Relaxed structures from a DFT study of SiHMe3 adsorbed on bare monoclinic HfO2(-111)

They can include metastable forms and reference structures, such as a clean host or a free molecule. Learned potentials proposed many of the starting structures, and made any amorphous part.

A slab (C3H10Hf36O72Si), relaxed in r2SCAN+rVV10 with the first 36 atoms held:
122
Lattice="11.8704 0 0 -4.9449 11.0328 0 0 0 30" pbc="T T F"
O 7.925 3.174 5
O 2.319 6.852 5
O -3.286 10.529 5
O 10.59 0.415 5.448
O 4.985 4.093 5.448
O -0.62 7.771 5.448
O 4.385 0.5 5.553
O -1.22 4.177 5.553
O 5.045 7.855 5.553
O 8.164 0.628 5.949
Hf 9.442 2.306 5.904
O 2.559 4.306 5.949
Hf 3.837 5.984 5.904
O -3.046 7.983 5.949
Hf -1.768 9.662 5.904
O 1.771 1.988 6.135
O 8.036 5.665 6.135
O 2.431 9.343 6.135
Hf 3.791 2.556 6.16
Hf -1.815 6.234 6.16
Hf 4.451 9.911 6.16
Hf 6.25 0.095 6.445
Hf 0.579 0.316 6.425
Hf 0.645 3.773 6.445
Hf 6.844 3.994 6.425
Hf 6.91 7.45 6.445
Hf 1.239 7.671 6.425
O 5.826 2.099 6.943
O 0.221 5.776 6.943
O 6.486 9.454 6.943
O -0.571 2.208 7.154
O 5.695 5.886 7.154
O 0.089 9.564 7.154
O 8.513 3.061 7.492
O 2.908 6.738 7.492
O -2.697 10.416 7.492
O 3.739 2.905 8.131
O -1.865 6.583 8.127
O 4.4 10.253 8.131
O 6.64 0.183 8.495
O 1.034 3.859 8.496
O 7.296 7.539 8.495
O 0.228 0.266 8.733
O 6.491 3.942 8.733
O 0.885 7.62 8.736
Hf 5.485 2.026 9.03
Hf -0.116 5.702 9.037
Hf 6.146 9.378 9.032
O 4.209 0.433 9.168
O -1.391 4.105 9.176
O 4.87 7.787 9.191
Hf -0.285 2.244 9.271
Hf 5.98 5.921 9.273
Hf 0.374 9.599 9.273
Hf 8.541 3.542 9.497
Hf 2.93 7.21 9.505
Hf -2.669 10.902 9.497
O 9.647 1.671 9.584
O 4.045 5.35 9.588
O -1.558 9.028 9.604
Hf 8.374 0.082 9.738
Hf 2.764 3.764 9.747
Hf -2.837 7.431 9.738
O 1.763 1.845 10.045
O 8.027 5.518 10.038
O 2.426 9.193 10.042
O 7.222 1.92 10.277
O 1.62 5.597 10.277
O -3.986 9.28 10.274
O 4.51 2.872 10.645
O -1.127 6.518 10.636
O 5.177 10.236 10.645
O -0.247 2.751 11.277
O 6.031 6.436 11.273
O 0.435 10.17 11.261
O 8.841 3.573 11.61
O 3.239 7.253 11.637
O -2.377 10.945 11.616
O 8.044 0.01 11.832
O 2.424 3.699 11.84
O -3.171 7.372 11.836
Hf 1.421 1.801 12.344
Hf 7.62 2.012 12.326
Hf 7.688 5.469 12.338
Hf 2.079 9.146 12.312
Hf -3.597 9.378 12.32
Hf 2.018 5.7 12.362
O 0.827 7.515 12.392
O 0.221 0.133 12.622
Hf 4.48 3.235 12.609
O 6.498 3.799 12.599
Hf -1.142 6.922 12.604
Hf 5.129 10.586 12.613
O 5.725 1.484 12.895
Hf -1.184 3.491 12.861
O 0.105 5.185 12.872
Hf 5.095 7.158 12.864
O 6.367 8.847 12.853
Hf -0.517 10.847 12.857
O 9.484 1.616 13.225
O 3.952 5.246 13.171
O -1.736 8.988 13.211
O 3.276 1.694 13.325
O -2.334 5.353 13.32
O 3.931 9.051 13.328
O 0.335 2.621 13.778
O 6.611 6.283 13.772
O 0.97 9.903 13.767
H 2.157 6.557 14.339
H -0.232 8.008 14.966
H -0.865 6.312 15.155
H 1.227 4.046 15.585
C -0.208 7.088 15.564
Si 1.552 6.498 15.726
H 2.514 8.703 16.206
C 1.716 4.734 16.282
H 2.769 4.452 16.354
H -0.629 7.351 16.538
H 3.642 7.422 16.68
C 2.59 7.717 16.67
H 1.265 4.595 17.268
H 2.256 7.798 17.707

A slab (C3H10Hf36O72Si), relaxed in r2SCAN+rVV10 with the first 36 atoms held:
122
Lattice="11.8704 0 0 -4.9449 11.0328 0 0 0 30" pbc="T T F"
O 7.925 3.174 5
O 2.319 6.852 5
O -3.286 10.529 5
O 10.59 0.415 5.448
O 4.985 4.093 5.448
O -0.62 7.771 5.448
O 4.385 0.5 5.553
O -1.22 4.177 5.553
O 5.045 7.855 5.553
O 8.164 0.628 5.949
Hf 9.442 2.306 5.904
O 2.559 4.306 5.949
Hf 3.837 5.984 5.904
O -3.046 7.983 5.949
Hf -1.768 9.662 5.904
O 1.771 1.988 6.135
O 8.036 5.665 6.135
O 2.431 9.343 6.135
Hf 3.791 2.556 6.16
Hf -1.815 6.234 6.16
Hf 4.451 9.911 6.16
Hf 6.25 0.095 6.445
Hf 0.579 0.316 6.425
Hf 0.645 3.773 6.445
Hf 6.844 3.994 6.425
Hf 6.91 7.45 6.445
Hf 1.239 7.671 6.425
O 5.826 2.099 6.943
O 0.221 5.776 6.943
O 6.486 9.454 6.943
O -0.571 2.208 7.154
O 5.695 5.886 7.154
O 0.089 9.564 7.154
O 8.513 3.061 7.492
O 2.908 6.738 7.492
O -2.697 10.416 7.492
O 3.74 2.899 8.13
O -1.866 6.583 8.131
O 4.4 10.261 8.126
O 6.636 0.184 8.495
O 1.035 3.861 8.495
O 7.3 7.536 8.496
O 0.225 0.265 8.736
O 6.493 3.944 8.733
O 0.886 7.619 8.733
Hf 5.486 2.023 9.031
Hf -0.12 5.703 9.03
Hf 6.15 9.38 9.037
O 4.21 0.432 9.191
O -1.396 4.111 9.167
O 4.874 7.783 9.175
Hf -0.286 2.244 9.273
Hf 5.98 5.922 9.271
Hf 0.374 9.599 9.272
Hf 8.542 3.547 9.497
Hf 2.936 7.22 9.497
Hf -2.675 10.888 9.505
O 9.653 1.673 9.605
O 4.043 5.349 9.584
O -1.56 9.028 9.589
Hf 8.373 0.076 9.738
Hf 2.769 3.76 9.738
Hf -2.841 7.442 9.747
O 1.766 1.838 10.042
O 8.028 5.522 10.046
O 2.422 9.196 10.038
O 7.224 1.926 10.274
O 1.617 5.598 10.277
O -3.985 9.275 10.277
O 4.517 2.88 10.645
O -1.095 6.549 10.645
O 5.137 10.194 10.635
O -0.224 2.818 11.26
O 6.019 6.431 11.277
O 0.426 10.114 11.273
O 8.834 3.59 11.616
O 3.236 7.251 11.61
O -2.365 10.931 11.637
O 8.04 0.017 11.835
O 2.439 3.689 11.831
O -3.181 7.377 11.84
Hf 1.42 1.791 12.312
Hf 7.614 2.024 12.32
Hf 7.687 5.479 12.343
Hf 2.016 5.69 12.326
Hf 2.083 9.148 12.338
O 0.166 0.161 12.385
Hf -3.587 9.379 12.361
Hf 4.469 3.231 12.613
O 6.487 3.811 12.621
Hf -1.125 6.913 12.609
O 0.893 7.477 12.598
Hf 5.123 10.601 12.603
O 5.708 1.493 12.853
Hf -1.177 3.493 12.857
O 0.12 5.162 12.896
Hf 5.082 7.17 12.861
O 6.371 8.865 12.875
Hf -0.51 10.836 12.864
O 9.475 1.632 13.211
O 3.879 5.295 13.225
O -1.652 8.924 13.171
O 3.271 1.696 13.327
O -2.329 5.372 13.325
O 3.932 9.032 13.32
O 0.31 2.547 13.767
O 6.601 6.299 13.777
O 1.006 9.96 13.772
H -3.444 10.256 14.327
H 10.99 0.66 14.977
H 5.411 9.998 15.165
H 7.504 7.727 15.549
C 6.072 10.772 15.572
Si -4.038 10.178 15.717
H 1.879 1.342 16.218
C 8.002 8.407 16.248
H -2.814 8.125 16.302
H 10.606 0 16.551
H 3.005 0.052 16.671
C 1.955 0.351 16.67
H 7.565 8.254 17.238
H 1.626 0.421 17.71

A slab (C3H10Hf36O72Si), relaxed in r2SCAN+rVV10 with the first 36 atoms held:
122
Lattice="11.8704 0 0 -4.9449 11.0328 0 0 0 30" pbc="T T F"
O 7.925 3.174 5
O 2.319 6.852 5
O -3.286 10.529 5
O 10.59 0.415 5.448
O 4.985 4.093 5.448
O -0.62 7.771 5.448
O 4.385 0.5 5.553
O -1.22 4.177 5.553
O 5.045 7.855 5.553
O 8.164 0.628 5.949
Hf 9.442 2.306 5.904
O 2.559 4.306 5.949
Hf 3.837 5.984 5.904
O -3.046 7.983 5.949
Hf -1.768 9.662 5.904
O 1.771 1.988 6.135
O 8.036 5.665 6.135
O 2.431 9.343 6.135
Hf 3.791 2.556 6.16
Hf -1.815 6.234 6.16
Hf 4.451 9.911 6.16
Hf 6.25 0.095 6.445
Hf 0.579 0.316 6.425
Hf 0.645 3.773 6.445
Hf 6.844 3.994 6.425
Hf 6.91 7.45 6.445
Hf 1.239 7.671 6.425
O 5.826 2.099 6.943
O 0.221 5.776 6.943
O 6.486 9.454 6.943
O -0.571 2.208 7.154
O 5.695 5.886 7.154
O 0.089 9.564 7.154
O 8.513 3.061 7.492
O 2.908 6.738 7.492
O -2.697 10.416 7.492
O 3.736 2.889 8.13
O -1.868 6.569 8.131
O 4.396 10.251 8.134
O 6.639 0.181 8.499
O 1.03 3.858 8.494
O 7.295 7.537 8.497
O 0.225 0.261 8.734
O 6.49 3.938 8.733
O 0.887 7.617 8.734
Hf 5.49 2.022 9.034
Hf -0.121 5.699 9.033
Hf 6.142 9.381 9.037
O 4.218 0.429 9.207
O -1.394 4.108 9.197
O 4.874 7.785 9.2
Hf -0.286 2.238 9.27
Hf 5.978 5.917 9.272
Hf 0.375 9.593 9.274
Hf 8.536 3.536 9.501
Hf 2.933 7.216 9.499
Hf -2.67 10.89 9.499
O 9.646 1.672 9.583
O 4.035 5.349 9.57
O -1.569 9.022 9.569
Hf 2.765 3.755 9.738
Hf -2.84 7.431 9.741
Hf 8.375 0.077 9.757
O 1.766 1.835 10.04
O 8.025 5.516 10.038
O 2.424 9.195 10.048
O 7.223 1.917 10.287
O 1.613 5.593 10.278
O -3.989 9.272 10.278
O 4.514 2.898 10.633
O -1.088 6.562 10.647
O 5.174 10.236 10.654
O -0.239 2.744 11.268
O 6.001 6.386 11.284
O 0.386 10.036 11.285
O 8.806 3.579 11.624
O 3.212 7.241 11.614
O -2.381 10.921 11.62
O 2.43 3.679 11.831
O -3.181 7.353 11.83
O 3.082 11.031 11.854
Hf 1.413 1.782 12.342
Hf 7.606 2.007 12.35
Hf 7.671 5.458 12.347
Hf 2.003 5.682 12.33
Hf 2.068 9.132 12.345
Hf -3.603 9.354 12.329
O 0.223 0.111 12.611
Hf 4.458 3.215 12.605
Hf -1.143 6.898 12.618
Hf 5.13 10.572 12.637
O 5.664 1.46 12.747
O 6.475 3.785 12.657
O 0.878 7.467 12.656
Hf -1.187 3.475 12.847
O 0.093 5.153 12.839
O 6.359 8.824 12.843
Hf 5.072 7.141 12.872
Hf -0.534 10.824 12.862
O 9.525 1.611 13.148
O 3.864 5.283 13.228
O -1.743 8.949 13.23
O 3.26 1.684 13.337
O -2.338 5.359 13.327
O 3.92 9.013 13.322
O 0.318 2.59 13.771
O 6.592 6.276 13.778
O 0.997 9.978 13.777
H 7.269 0.795 14.817
H 10.915 0.534 14.95
H 7.721 2.559 14.866
H 4.733 10.244 15.197
C 7.565 1.641 15.449
C 10.259 0.018 15.661
H -1.327 3.21 15.906
H 6.707 1.848 16.095
H 5.96 10.571 16.4
Si 9.11 1.269 16.467
C 10.04 2.852 16.81
H 9.378 3.642 17.172
H -1.049 2.698 17.556
H 8.641 0.68 17.753
